Relaxed structures from a DFT study of gaseous MoBr(CO); name: bromo(carbonyl)molybdenum

They can include metastable forms and fragments. An ion may have rearranged or come apart. Learned potentials proposed many of the starting structures.

The neutral form of MoBr(CO) (1 Br, 1 C, 1 Mo and 1 O atoms, sextet), relaxed in ωB97X-D3(BJ):
4
pbc="F F F"
Mo 0.466 -0.48 0.274
Br 2.044 -2.11 1.216
C -0.89 0.919 -0.528
O -1.62 1.672 -0.961

The cation of MoBr(CO) (1 Br, 1 C, 1 Mo and 1 O atoms, charge +1, quintet), relaxed in ωB97X-D3(BJ):
4
pbc="F F F"
Mo -0.389 -1.372 -0.076
Br 1.682 -1.185 1.014
C -0.618 0.725 -0.401
O -0.674 1.832 -0.537

The anion of MoBr(CO) (1 Br, 1 C, 1 Mo and 1 O atoms, charge -1, quintet), relaxed in ωB97X-D3(BJ):
4
pbc="F F F"
Mo 0.402 -0.427 0.219
Br 2.052 -2.2 1.126
C -0.848 0.909 -0.465
O -1.606 1.718 -0.879
